Relaxed structures: P63/mcm Hf5Si3(10-10) on Fm-3m Cu(110)

2 cells of Hf5Si3(10-10) on 9 of Cu(110), with [1-210] along [1-10]; the film is strained by −1.9% and −3.5% in the plane and +1.8% along its normal. The learned potential PET-MAD placed the film on the substrate, for up to three pairs of terminations. DFT then relaxed up to 6 Å on each side of the interface, with the rest of the substrate held and the rest of the film rigid, and the same atoms of each slab alone.

The interface (90 Cu, 40 Hf and 24 Si atoms), relaxed in r2SCAN+rVV10:
154
Lattice="7.5718 0 0 0 10.7081 0 0 0 38.4" pbc="T T F"
Cu 1.266 1.783 6.702
Cu 3.789 1.783 6.702
Cu 6.313 1.783 6.702
Cu 1.266 5.352 6.702
Cu 3.789 5.352 6.702
Cu 6.313 5.352 6.702
Cu 1.266 8.921 6.702
Cu 3.789 8.921 6.702
Cu 6.313 8.921 6.702
Cu 0.004 3.568 7.837
Cu 2.528 3.568 7.837
Cu 5.052 3.568 7.837
Cu 0.004 7.137 7.837
Cu 2.528 7.137 7.837
Cu 5.052 7.137 7.837
Cu 0.004 10.706 7.837
Cu 2.528 10.706 7.837
Cu 5.052 10.706 7.837
Cu 1.267 1.785 9.134
Cu 3.791 1.785 9.134
Cu 6.315 1.785 9.134
Cu 1.267 5.354 9.134
Cu 3.791 5.354 9.134
Cu 6.315 5.354 9.134
Cu 1.267 8.924 9.134
Cu 3.791 8.924 9.134
Cu 6.315 8.924 9.134
Cu 0.001 0 10.369
Cu 2.525 0 10.369
Cu 5.049 0 10.369
Cu 0.001 3.569 10.369
Cu 2.525 3.569 10.369
Cu 5.049 3.569 10.369
Cu 0.001 7.139 10.369
Cu 2.525 7.139 10.369
Cu 5.049 7.139 10.369
Cu 1.262 1.785 11.607
Cu 3.786 1.785 11.607
Cu 6.31 1.785 11.607
Cu 1.262 5.354 11.607
Cu 3.786 5.354 11.607
Cu 6.31 5.354 11.607
Cu 1.262 8.924 11.607
Cu 3.786 8.924 11.607
Cu 6.31 8.924 11.607
Cu 5.045 0.004 12.858
Cu 7.57 0.001 12.869
Cu 2.514 3.585 12.853
Cu 5.051 3.582 12.875
Cu 7.567 3.589 12.893
Cu 0.001 7.119 12.893
Cu 2.516 7.126 12.876
Cu 5.054 7.123 12.852
Cu 2.523 10.706 12.857
Cu 1.252 1.801 14.093
Cu 3.784 1.812 14.113
Cu 6.304 1.808 14.134
Cu 3.782 5.354 14.119
Cu 1.261 8.902 14.133
Cu 3.78 8.898 14.11
Cu 6.313 8.91 14.091
Cu 6.313 5.35 14.182
Cu 1.252 5.358 14.184
Cu 2.53 0.008 15.321
Cu 2.515 3.58 15.334
Cu 5.047 7.129 15.331
Cu 5.032 10.704 15.323
Cu 7.567 0.003 15.351
Cu 5.057 3.587 15.418
Cu 2.504 7.123 15.418
Cu 7.56 3.576 15.457
Cu 0.002 7.133 15.455
Cu 1.277 1.744 16.55
Cu 6.285 8.967 16.545
Cu 6.299 1.704 16.643
Cu 3.835 1.757 16.631
Cu 1.258 9.008 16.639
Cu 3.726 8.953 16.623
Cu 3.778 5.355 16.653
Cu 1.208 5.335 16.795
Cu 6.349 5.376 16.788
Cu 2.571 3.502 17.72
Cu 4.986 7.208 17.715
Cu 2.502 0.131 17.836
Cu 5.062 10.566 17.845
Cu 5.15 3.573 17.907
Cu 2.405 7.147 17.906
Cu 7.566 0.008 17.954
Cu 0.015 3.235 17.978
Cu 7.541 7.479 17.973
Si 6.098 1.437 19.326
Si 1.452 9.304 19.335
Si 1.414 4.105 19.581
Si 6.139 6.644 19.589
Hf 3.778 5.373 19.699
Hf 3.75 2.666 19.946
Hf 3.807 8.086 19.932
Hf 3.776 0.023 20.092
Hf 1.003 1.352 20.267
Hf 6.552 9.397 20.273
Hf 6.542 4.019 20.426
Hf 1.013 6.727 20.43
Hf 5.806 1.358 22.133
Hf 1.748 9.393 22.133
Si 2.916 1.394 22.192
Hf 1.777 4.023 22.193
Si 4.547 4.092 22.153
Si 3.01 6.663 22.151
Hf 5.776 6.728 22.196
Si 4.634 9.354 22.19
Hf 0.95 1.361 23.939
Hf 6.584 4.04 23.923
Hf 0.97 6.712 23.922
Hf 6.602 9.392 23.939
Hf 3.777 0.022 24.409
Hf 3.774 2.701 24.437
Hf 3.778 8.051 24.439
Hf 3.777 5.376 24.456
Si 6.093 1.364 24.876
Si 1.461 4.036 24.875
Si 6.093 6.718 24.876
Si 1.461 9.39 24.875
Si 2.307 1.362 26.377
Si 5.246 4.035 26.376
Si 2.307 6.716 26.377
Si 5.246 9.389 26.376
Hf 7.563 0.021 26.796
Hf 7.562 2.698 26.798
Hf 7.563 5.375 26.796
Hf 7.562 8.052 26.798
Hf 4.754 1.359 27.308
Hf 2.8 4.037 27.309
Hf 4.754 6.713 27.308
Hf 2.8 9.391 27.309
Hf 1.986 1.361 29.044
Hf 5.561 4.034 29.041
Hf 1.986 6.715 29.044
Hf 5.561 9.388 29.041
Si 6.744 1.359 29.096
Si 0.806 4.038 29.095
Si 6.744 6.713 29.096
Si 0.806 9.392 29.095
Hf 4.765 1.361 30.926
Hf 2.783 4.04 30.928
Hf 4.765 6.716 30.926
Hf 2.783 9.394 30.928
Hf 7.561 0.02 31.381
Hf 7.556 2.699 31.38
Hf 7.561 5.374 31.381
Hf 7.556 8.053 31.38
Si 2.286 1.366 31.772
Si 5.26 4.042 31.77
Si 2.286 6.72 31.772
Si 5.26 9.396 31.77

The strained slab of P63/mcm Hf5Si3(10-10) alone (40 Hf and 24 Si atoms), relaxed in r2SCAN+rVV10:
64
Lattice="7.5718 0 0 0 10.7081 0 0 0 25.6" pbc="T T F"
Si 6.071 1.366 6.642
Si 1.482 4.043 6.641
Si 6.071 6.72 6.642
Si 1.482 9.397 6.641
Hf 3.777 0.027 7.036
Hf 3.776 2.704 7.037
Hf 3.777 5.381 7.036
Hf 3.776 8.058 7.037
Hf 0.953 1.365 7.55
Hf 6.601 4.043 7.55
Hf 0.953 6.72 7.55
Hf 6.601 9.397 7.55
Si 2.953 1.365 9.312
Si 4.601 4.043 9.312
Si 2.953 6.718 9.312
Si 4.601 9.397 9.312
Hf 5.762 1.366 9.362
Hf 1.792 4.042 9.362
Hf 5.762 6.72 9.362
Hf 1.792 9.396 9.362
Hf 0.969 1.365 11.103
Hf 6.585 4.044 11.103
Hf 0.969 6.719 11.103
Hf 6.585 9.398 11.103
Hf 3.777 0.027 11.596
Hf 3.776 2.704 11.595
Hf 3.777 5.381 11.596
Hf 3.776 8.058 11.595
Si 6.093 1.369 12.051
Si 1.461 4.041 12.05
Si 6.093 6.723 12.051
Si 1.461 9.395 12.05
Si 2.307 1.367 13.552
Si 5.247 4.04 13.551
Si 2.307 6.721 13.552
Si 5.247 9.394 13.551
Hf 7.563 0.025 13.971
Hf 7.563 2.702 13.973
Hf 7.563 5.38 13.971
Hf 7.563 8.056 13.973
Hf 4.754 1.364 14.483
Hf 2.8 4.042 14.484
Hf 4.754 6.718 14.483
Hf 2.8 9.396 14.484
Hf 1.986 1.366 16.219
Hf 5.561 4.039 16.216
Hf 1.986 6.72 16.219
Hf 5.561 9.393 16.216
Si 6.744 1.363 16.271
Si 0.806 4.043 16.27
Si 6.744 6.718 16.271
Si 0.806 9.397 16.27
Hf 4.765 1.366 18.101
Hf 2.784 4.045 18.103
Hf 4.765 6.72 18.101
Hf 2.784 9.399 18.103
Hf 7.561 0.025 18.556
Hf 7.557 2.704 18.555
Hf 7.561 5.379 18.556
Hf 7.557 8.058 18.555
Si 2.286 1.371 18.947
Si 5.261 4.046 18.945
Si 2.286 6.725 18.947
Si 5.261 9.401 18.945

The interface (90 Cu, 40 Hf and 24 Si atoms), relaxed in r2SCAN+rVV10:
154
Lattice="7.5718 0 0 0 10.7081 0 0 0 38.4" pbc="T T F"
Cu 1.266 1.783 6.753
Cu 3.789 1.783 6.753
Cu 6.313 1.783 6.753
Cu 1.266 5.352 6.753
Cu 3.789 5.352 6.753
Cu 6.313 5.352 6.753
Cu 1.266 8.921 6.753
Cu 3.789 8.921 6.753
Cu 6.313 8.921 6.753
Cu 0.004 3.568 7.888
Cu 2.528 3.568 7.888
Cu 5.052 3.568 7.888
Cu 0.004 7.137 7.888
Cu 2.528 7.137 7.888
Cu 5.052 7.137 7.888
Cu 0.004 10.706 7.888
Cu 2.528 10.706 7.888
Cu 5.052 10.706 7.888
Cu 1.267 1.785 9.185
Cu 3.791 1.785 9.185
Cu 6.315 1.785 9.185
Cu 1.267 5.354 9.185
Cu 3.791 5.354 9.185
Cu 6.315 5.354 9.185
Cu 1.267 8.924 9.185
Cu 3.791 8.924 9.185
Cu 6.315 8.924 9.185
Cu 0.001 0 10.421
Cu 2.525 0 10.421
Cu 5.049 0 10.421
Cu 0.001 3.569 10.421
Cu 2.525 3.569 10.421
Cu 5.049 3.569 10.421
Cu 0.001 7.139 10.421
Cu 2.525 7.139 10.421
Cu 5.049 7.139 10.421
Cu 1.262 1.785 11.659
Cu 3.786 1.785 11.659
Cu 6.31 1.785 11.659
Cu 1.262 5.354 11.659
Cu 3.786 5.354 11.659
Cu 6.31 5.354 11.659
Cu 1.262 8.924 11.659
Cu 3.786 8.924 11.659
Cu 6.31 8.924 11.659
Cu 5.032 0.002 12.922
Cu 7.569 0.003 12.883
Cu 5.032 3.558 12.918
Cu 7.571 3.559 12.882
Cu 0 7.134 12.895
Cu 2.521 7.133 12.909
Cu 5.04 7.133 12.929
Cu 2.533 0.005 12.952
Cu 2.531 3.553 12.954
Cu 1.286 1.774 14.192
Cu 6.283 1.775 14.166
Cu 1.258 5.323 14.178
Cu 3.772 5.338 14.201
Cu 6.296 5.34 14.172
Cu 1.256 8.937 14.167
Cu 3.774 8.918 14.202
Cu 6.294 8.92 14.172
Cu 3.771 1.773 14.277
Cu 7.554 0.018 15.322
Cu 7.559 3.528 15.317
Cu 7.547 7.124 15.338
Cu 5.018 3.57 15.414
Cu 2.503 7.125 15.381
Cu 5.009 10.684 15.426
Cu 5.04 7.12 15.459
Cu 2.54 3.55 15.57
Cu 2.541 10.69 15.566
Cu 1.328 1.757 16.683
Cu 6.04 1.761 16.685
Cu 6.309 5.309 16.699
Cu 1.217 5.374 16.692
Cu 3.78 5.372 16.722
Cu 1.216 8.867 16.66
Cu 3.786 8.861 16.725
Cu 6.298 8.925 16.685
Cu 3.519 1.729 17.614
Cu 7.522 3.374 17.644
Cu 7.517 0.13 17.659
Cu 2.654 7.116 17.836
Cu 7.518 7.14 17.758
Cu 4.953 3.671 17.882
Cu 4.979 10.544 17.909
Cu 5.187 7.094 18.061
Cu 2.303 3.944 18.306
Cu 2.316 10.198 18.322
Hf 1.151 1.689 19.62
Hf 6.764 9.558 19.724
Hf 6.754 4.443 19.777
Hf 1.202 6.98 19.908
Hf 3.929 5.649 20.055
Hf 3.913 8.386 20.079
Hf 4.013 2.977 20.238
Hf 4.005 0.335 20.287
Si 6.307 1.658 20.681
Si 1.668 4.288 20.698
Si 6.218 7.014 20.653
Si 1.651 9.73 20.683
Si 2.486 1.661 22.134
Si 5.43 9.647 22.147
Si 5.421 4.348 22.154
Si 2.541 7.003 22.179
Hf 0.17 0.309 22.55
Hf 0.174 2.998 22.566
Hf 0.178 5.673 22.576
Hf 0.182 8.336 22.574
Hf 3.005 4.332 23.133
Hf 4.939 7.003 23.142
Hf 3.005 9.683 23.122
Hf 4.918 1.649 23.151
Si 6.952 1.648 24.855
Hf 2.142 1.652 24.857
Si 0.988 4.335 24.855
Hf 5.798 4.326 24.855
Hf 2.142 7.006 24.857
Si 6.952 7.002 24.855
Si 0.988 9.69 24.855
Hf 5.798 9.68 24.855
Hf 4.944 1.651 26.617
Hf 2.998 4.328 26.618
Hf 4.944 7.005 26.617
Hf 2.998 9.682 26.618
Hf 0.185 0.314 27.132
Hf 0.184 2.991 27.131
Hf 0.185 5.668 27.132
Hf 0.184 8.345 27.131
Si 2.495 1.653 27.559
Si 5.446 4.33 27.558
Si 2.495 7.007 27.559
Si 5.446 9.684 27.558
Si 6.289 1.651 29.04
Si 1.651 4.328 29.04
Si 6.289 7.005 29.04
Si 1.651 9.682 29.04
Hf 3.97 0.312 29.466
Hf 3.97 2.989 29.468
Hf 3.97 5.666 29.466
Hf 3.97 8.343 29.468
Hf 1.155 1.651 30.047
Hf 6.784 4.328 30.047
Hf 1.155 7.005 30.047
Hf 6.784 9.682 30.047
Hf 5.893 1.654 31.641
Hf 2.045 4.328 31.644
Hf 5.893 7.008 31.641
Hf 2.045 9.682 31.644
Si 3.172 1.648 31.759
Si 4.766 4.331 31.759
Si 3.172 7.002 31.759
Si 4.766 9.685 31.759

The strained slab of P63/mcm Hf5Si3(10-10) alone (40 Hf and 24 Si atoms), relaxed in r2SCAN+rVV10:
64
Lattice="7.5718 0 0 0 10.7081 0 0 0 25.6" pbc="T T F"
Hf 1.173 1.556 6.831
Hf 6.632 4.234 6.831
Hf 1.173 6.91 6.831
Hf 6.632 9.588 6.831
Hf 3.902 0.217 7.243
Hf 3.902 2.894 7.241
Hf 3.902 5.572 7.243
Hf 3.902 8.248 7.241
Si 6.233 1.557 7.656
Si 1.572 4.233 7.656
Si 6.233 6.911 7.656
Si 1.572 9.587 7.656
Si 2.442 1.557 9.193
Si 5.363 4.232 9.193
Si 2.442 6.911 9.193
Si 5.363 9.586 9.193
Hf 0.116 0.218 9.591
Hf 0.117 2.895 9.594
Hf 0.116 5.572 9.591
Hf 0.117 8.249 9.594
Hf 4.876 1.555 10.14
Hf 2.929 4.234 10.14
Hf 4.876 6.909 10.14
Hf 2.929 9.588 10.14
Hf 2.074 1.557 11.878
Si 6.884 1.552 11.877
Si 0.92 4.24 11.877
Hf 5.731 4.23 11.877
Hf 2.074 6.911 11.878
Si 6.884 6.906 11.877
Si 0.92 9.594 11.877
Hf 5.731 9.585 11.877
Hf 4.876 1.555 13.639
Hf 2.93 4.232 13.64
Hf 4.876 6.909 13.639
Hf 2.93 9.587 13.64
Hf 0.118 0.218 14.154
Hf 0.117 2.895 14.153
Hf 0.118 5.572 14.154
Hf 0.117 8.249 14.153
Si 2.428 1.558 14.581
Si 5.378 4.234 14.58
Si 2.428 6.912 14.581
Si 5.378 9.588 14.58
Si 6.221 1.556 16.062
Si 1.583 4.233 16.062
Si 6.221 6.91 16.062
Si 1.583 9.587 16.062
Hf 3.902 0.217 16.488
Hf 3.902 2.894 16.49
Hf 3.902 5.571 16.488
Hf 3.902 8.248 16.49
Hf 1.088 1.555 17.069
Hf 6.716 4.233 17.069
Hf 1.088 6.91 17.069
Hf 6.716 9.587 17.069
Hf 5.825 1.559 18.663
Hf 1.977 4.232 18.666
Hf 5.825 6.913 18.663
Hf 1.977 9.587 18.666
Si 3.105 1.552 18.78
Si 4.698 4.235 18.781
Si 3.105 6.907 18.78
Si 4.698 9.589 18.781

The interface (90 Cu, 40 Hf and 24 Si atoms), relaxed in r2SCAN+rVV10:
154
Lattice="7.5718 0 0 0 10.7081 0 0 0 38.4" pbc="T T F"
Cu 1.266 1.783 6.793
Cu 3.789 1.783 6.793
Cu 6.313 1.783 6.793
Cu 1.266 5.352 6.793
Cu 3.789 5.352 6.793
Cu 6.313 5.352 6.793
Cu 1.266 8.921 6.793
Cu 3.789 8.921 6.793
Cu 6.313 8.921 6.793
Cu 0.004 3.568 7.928
Cu 2.528 3.568 7.928
Cu 5.052 3.568 7.928
Cu 0.004 7.137 7.928
Cu 2.528 7.137 7.928
Cu 5.052 7.137 7.928
Cu 0.004 10.706 7.928
Cu 2.528 10.706 7.928
Cu 5.052 10.706 7.928
Cu 1.267 1.785 9.225
Cu 3.791 1.785 9.225
Cu 6.315 1.785 9.225
Cu 1.267 5.354 9.225
Cu 3.791 5.354 9.225
Cu 6.315 5.354 9.225
Cu 1.267 8.924 9.225
Cu 3.791 8.924 9.225
Cu 6.315 8.924 9.225
Cu 0.001 0 10.46
Cu 2.525 0 10.46
Cu 5.049 0 10.46
Cu 0.001 3.569 10.46
Cu 2.525 3.569 10.46
Cu 5.049 3.569 10.46
Cu 0.001 7.139 10.46
Cu 2.525 7.139 10.46
Cu 5.049 7.139 10.46
Cu 1.262 1.785 11.698
Cu 3.786 1.785 11.698
Cu 6.31 1.785 11.698
Cu 1.262 5.354 11.698
Cu 3.786 5.354 11.698
Cu 6.31 5.354 11.698
Cu 1.262 8.924 11.698
Cu 3.786 8.924 11.698
Cu 6.31 8.924 11.698
Cu 0.004 0.024 12.933
Cu 5.04 3.546 12.932
Cu 2.522 7.141 12.943
Cu 5.047 7.141 12.937
Cu 7.569 7.137 12.937
Cu 2.521 0.018 12.971
Cu 5.045 0.017 12.993
Cu 0 3.554 12.992
Cu 2.522 3.55 12.97
Cu 1.251 5.337 14.217
Cu 3.755 5.342 14.196
Cu 6.316 5.328 14.202
Cu 1.284 8.938 14.201
Cu 3.792 8.946 14.219
Cu 6.295 8.951 14.196
Cu 1.269 1.812 14.28
Cu 3.77 1.753 14.281
Cu 6.307 1.785 14.256
Cu 5.01 3.575 15.349
Cu 2.519 7.145 15.422
Cu 5.032 7.105 15.37
Cu 0.003 7.171 15.368
Cu 0.026 10.699 15.354
Cu 2.516 3.574 15.508
Cu 2.521 10.702 15.515
Cu 5.033 0.003 15.609
Cu 0.007 3.576 15.597
Cu 1.276 5.459 16.74
Cu 3.863 5.553 16.728
Cu 6.494 5.557 16.702
Cu 1.16 8.719 16.747
Cu 6.118 8.725 16.677
Cu 3.762 8.836 16.743
Cu 6.311 1.79 16.802
Cu 1.261 1.732 16.909
Cu 3.773 1.837 16.916
Cu 5.255 3.811 17.609
Cu 7.352 10.465 17.617
Cu 2.652 3.884 17.929
Cu 2.377 10.402 17.944
Cu 2.519 7.154 18.023
Cu 7.567 3.47 18.226
Cu 5.061 0.162 18.276
Cu 5.433 6.244 18.692
Cu 7.05 8.14 18.752
Si 3.346 5.683 19.632
Hf 0.54 5.78 19.638
Si 1.609 8.659 19.61
Hf 4.409 8.59 19.655
Hf 0.423 0.622 19.831
Si 3.277 0.602 19.792
Si 1.716 3.089 19.808
Hf 4.568 3.063 19.846
Hf 5.308 0.486 21.488
Hf 7.243 3.187 21.491
Hf 5.297 5.828 21.457
Hf 7.253 8.555 21.467
Hf 2.489 7.19 21.879
Hf 2.491 1.835 22.023
Hf 2.492 4.522 21.977
Hf 2.483 9.858 21.961
Si 0.178 5.861 22.383
Si 4.799 8.522 22.387
Si 0.174 0.501 22.47
Si 4.805 3.174 22.478
Si 3.962 0.494 23.929
Si 1.018 3.174 23.933
Si 3.955 5.862 23.902
Si 1.028 8.52 23.903
Hf 6.276 7.191 24.334
Hf 6.276 1.836 24.372
Hf 6.282 4.522 24.356
Hf 6.272 9.859 24.355
Hf 1.517 0.497 24.866
Hf 3.463 3.174 24.869
Hf 1.517 5.851 24.866
Hf 3.463 8.528 24.869
Hf 4.318 0.495 26.63
Si 7.08 0.504 26.63
Hf 0.662 3.175 26.631
Si 5.471 3.171 26.63
Hf 4.318 5.849 26.63
Si 7.08 5.858 26.63
Hf 0.662 8.529 26.631
Si 5.471 8.525 26.63
Hf 1.518 0.496 28.362
Hf 3.46 3.174 28.361
Hf 1.518 5.85 28.362
Hf 3.46 8.528 28.361
Hf 6.275 1.836 28.916
Hf 6.275 4.513 28.917
Hf 6.275 7.19 28.916
Hf 6.275 9.867 28.917
Si 3.95 0.501 29.302
Si 1.029 3.176 29.303
Si 3.95 5.855 29.302
Si 1.029 8.53 29.303
Si 0.17 0.499 30.855
Si 4.811 3.175 30.856
Si 0.17 5.853 30.855
Si 4.811 8.529 30.856
Hf 2.49 1.835 31.231
Hf 2.49 4.512 31.229
Hf 2.49 7.189 31.231
Hf 2.49 9.866 31.229
Hf 5.247 0.501 31.688
Hf 7.305 3.176 31.69
Hf 5.247 5.855 31.688
Hf 7.305 8.53 31.69

The strained slab of P63/mcm Hf5Si3(10-10) alone (40 Hf and 24 Si atoms), relaxed in r2SCAN+rVV10:
64
Lattice="7.5718 0 0 0 10.7081 0 0 0 25.6" pbc="T T F"
Si 3.281 0.498 6.794
Si 1.702 3.182 6.793
Si 3.282 5.851 6.793
Si 1.702 8.537 6.793
Hf 0.56 0.503 6.92
Hf 4.423 3.177 6.92
Hf 0.56 5.857 6.92
Hf 4.423 8.531 6.92
Hf 5.314 0.501 8.522
Hf 7.241 3.178 8.523
Hf 5.314 5.855 8.522
Hf 7.241 8.532 8.522
Hf 2.492 1.84 9.084
Hf 2.492 4.517 9.087
Hf 2.492 7.194 9.084
Hf 2.492 9.871 9.087
Si 0.172 0.501 9.533
Si 4.812 3.178 9.533
Si 0.172 5.855 9.532
Si 4.812 8.532 9.533
Si 3.966 0.502 11.004
Si 1.018 3.179 11.004
Si 3.966 5.856 11.004
Si 1.018 8.533 11.004
Hf 6.278 1.84 11.443
Hf 6.278 4.517 11.445
Hf 6.278 7.194 11.443
Hf 6.278 9.871 11.445
Hf 1.519 0.502 11.96
Hf 3.465 3.179 11.962
Hf 1.519 5.856 11.96
Hf 3.465 8.533 11.962
Hf 4.321 0.499 13.724
Si 7.082 0.508 13.723
Hf 0.664 3.179 13.725
Si 5.473 3.175 13.723
Hf 4.321 5.853 13.724
Si 7.082 5.862 13.723
Hf 0.664 8.534 13.725
Si 5.473 8.529 13.723
Hf 1.52 0.5 15.455
Hf 3.462 3.179 15.454
Hf 1.52 5.854 15.455
Hf 3.462 8.533 15.454
Hf 6.277 1.84 16.009
Hf 6.277 4.518 16.01
Hf 6.277 7.194 16.009
Hf 6.277 9.872 16.01
Si 3.952 0.505 16.395
Si 1.031 3.18 16.396
Si 3.952 5.859 16.395
Si 1.031 8.534 16.396
Si 0.172 0.503 17.948
Si 4.813 3.179 17.949
Si 0.172 5.857 17.948
Si 4.813 8.534 17.949
Hf 2.492 1.839 18.325
Hf 2.492 4.516 18.322
Hf 2.492 7.193 18.325
Hf 2.492 9.87 18.322
Hf 5.249 0.505 18.781
Hf 7.307 3.18 18.783
Hf 5.249 5.859 18.781
Hf 7.307 8.534 18.783
